Relaxed point defects in ThNiGe (P4/nmm)

Each is one defect in a periodic cell, named by the atoms that it adds and removes. Nearby atoms may have rearranged, and its site needn't be the most stable one. Unless it was free, the lattice is the bulk crystal's, which may come from another functional.

One Th vacancy (Ge16Ni16Th15, net moment 3.3 μB), relaxed in r2SCAN:
47
Lattice="0 -8.5367 6.6066 -8.5367 0 6.6066 -17.0735 -17.0735 13.2132" pbc="T T T"
Ge -1.109 -1.096 1.271
Th -5.434 -5.378 4.523
Th -1.113 -5.403 4.716
Th -5.291 -1 4.716
Ni -3.426 -5.326 6.5
Ni -5.359 -3.388 6.537
Ni -5.282 -7.47 6.61
Ni -7.471 -5.224 6.625
Ge -9.571 -9.565 8.018
Ge -5.37 -9.565 8.018
Ge -9.571 -5.374 8.018
Ge -5.37 -5.374 8.018
Th -7.471 -7.47 8.669
Th -9.508 -13.915 11.13
Th -13.97 -9.561 11.13
Th -13.828 -13.939 11.323
Th -9.65 -9.537 11.323
Ge -11.841 -7.47 11.714
Ge -11.739 -11.738 11.799
Ge -7.471 -11.67 11.848
Ni -11.515 -13.863 13.106
Ni -9.582 -11.924 13.144
Ni -13.896 -11.551 13.144
Ni -11.963 -9.613 13.106
Ni -9.659 -16.006 13.216
Ni -16.007 -9.715 13.232
Ni -16.007 -13.907 13.278
Ni -17.276 -16.006 13.876
Ni -14.738 -16.006 13.876
Ge -13.832 -18.17 14.484
Ge -18.183 -13.843 14.484
Ge -13.832 -13.843 14.484
Th -11.825 -16.006 15.051
Th -11.739 -11.738 15.124
Th -16.007 -11.735 15.182
Th -18.044 -18.097 17.737
Ge -20.174 -16.006 18.32
Ge -20.276 -20.275 18.406
Ge -16.007 -20.343 18.455
Ge -16.007 -16.006 18.655
Ni -20.052 -18.15 19.713
Ni -18.119 -20.088 19.751
Ni -24.544 -18.106 19.884
Th -20.19 -24.543 21.658
Th -20.276 -20.275 21.731
Th -24.544 -20.278 21.789
Ge -24.544 -24.543 24.971

One Ni vacancy (Ge16Ni15Th16, net moment 4.3 μB), relaxed in r2SCAN:
47
Lattice="0 -8.5367 6.6066 -8.5367 0 6.6066 -17.0735 -17.0735 13.2132" pbc="T T T"
Ge -1.075 -1.064 1.338
Th -5.335 -5.327 4.561
Th -1.09 -5.338 4.594
Th -5.335 -1.007 4.731
Ni -5.335 -7.47 6.607
Ni -1.233 -7.47 6.621
Ni -7.439 -5.366 6.607
Ni -3.232 -5.366 6.607
Ni -5.335 -3.367 6.593
Ni -7.505 -1.102 6.607
Ge -9.596 -9.601 7.945
Ge -9.596 -5.338 7.945
Ge -5.335 -9.561 7.995
Ge -5.335 -5.379 7.995
Th -7.478 -7.47 8.652
Th -9.581 -13.875 11.201
Th -13.872 -9.612 11.168
Th -9.626 -9.601 11.201
Th -13.872 -13.933 11.338
Ge -11.781 -7.47 11.824
Ge -11.741 -11.73 11.875
Ge -7.467 -11.746 11.875
Ni -9.438 -16.006 13.227
Ni -16.042 -13.837 13.213
Ni -11.703 -13.837 13.213
Ni -9.604 -11.738 13.213
Ni -13.872 -11.572 13.199
Ni -15.975 -9.573 13.213
Ni -11.769 -9.573 13.213
Ge -13.872 -18.219 14.552
Ge -18.148 -13.875 14.551
Ge -13.872 -13.794 14.552
Th -15.946 -16.006 15.088
Th -11.798 -16.006 15.088
Th -16.004 -11.716 15.226
Th -11.741 -11.716 15.226
Th -18.118 -18.138 17.807
Ge -15.963 -16.006 18.431
Ge -20.278 -20.283 18.482
Ge -16.003 -20.267 18.482
Ge -20.196 -16.006 18.481
Ni -18.141 -20.275 19.82
Ni -20.24 -18.176 19.82
Th -24.54 -20.297 21.832
Th -20.277 -20.297 21.832
Th -20.266 -24.543 21.865
Ge -24.621 -24.543 25.087

One Ge vacancy (Ge15Ni16Th16, net moment 6 μB), relaxed in r2SCAN:
47
Lattice="0 -8.5367 6.6066 -8.5367 0 6.6066 -17.0735 -17.0735 13.2132" pbc="T T T"
Ge -1.041 -1.041 1.371
Th -5.386 -5.386 4.647
Th -1.044 -5.359 4.583
Th -5.359 -1.044 4.583
Ni -5.555 -7.47 6.577
Ni -1.197 -7.47 6.618
Ni -7.47 -5.555 6.577
Ni -7.47 -1.197 6.618
Ge -9.631 -9.631 7.888
Ge -5.308 -9.631 7.888
Ge -9.631 -5.308 7.888
Ge -5.308 -5.308 7.888
Th -7.47 -7.47 8.661
Th -13.895 -13.895 11.19
Th -9.581 -9.581 11.19
Th -9.554 -13.922 11.254
Th -13.922 -9.554 11.254
Ge -11.738 -11.738 11.849
Ge -7.47 -11.803 11.9
Ge -11.803 -7.47 11.9
Ni -13.742 -16.006 13.225
Ni -9.384 -16.006 13.184
Ni -11.877 -13.835 13.184
Ni -16.006 -13.742 13.225
Ni -13.835 -11.877 13.184
Ni -9.641 -11.599 13.184
Ni -11.599 -9.641 13.184
Ni -16.006 -9.384 13.184
Ge -13.898 -18.115 14.584
Ge -18.115 -13.898 14.584
Ge -13.898 -13.898 14.584
Th -16.006 -16.006 15.16
Th -11.699 -16.006 15.194
Th -16.006 -11.699 15.194
Th -11.738 -11.738 15.202
Th -18.09 -18.09 17.86
Ge -20.275 -20.275 18.456
Ge -16.006 -20.21 18.506
Ge -20.21 -16.006 18.506
Ni -20.135 -22.372 19.79
Ni -18.178 -20.414 19.79
Ni -22.372 -20.135 19.79
Ni -20.414 -18.178 19.79
Th -20.313 -24.543 21.801
Th -24.543 -20.313 21.801
Th -20.275 -20.275 21.808
Ge -24.543 -24.543 25.187
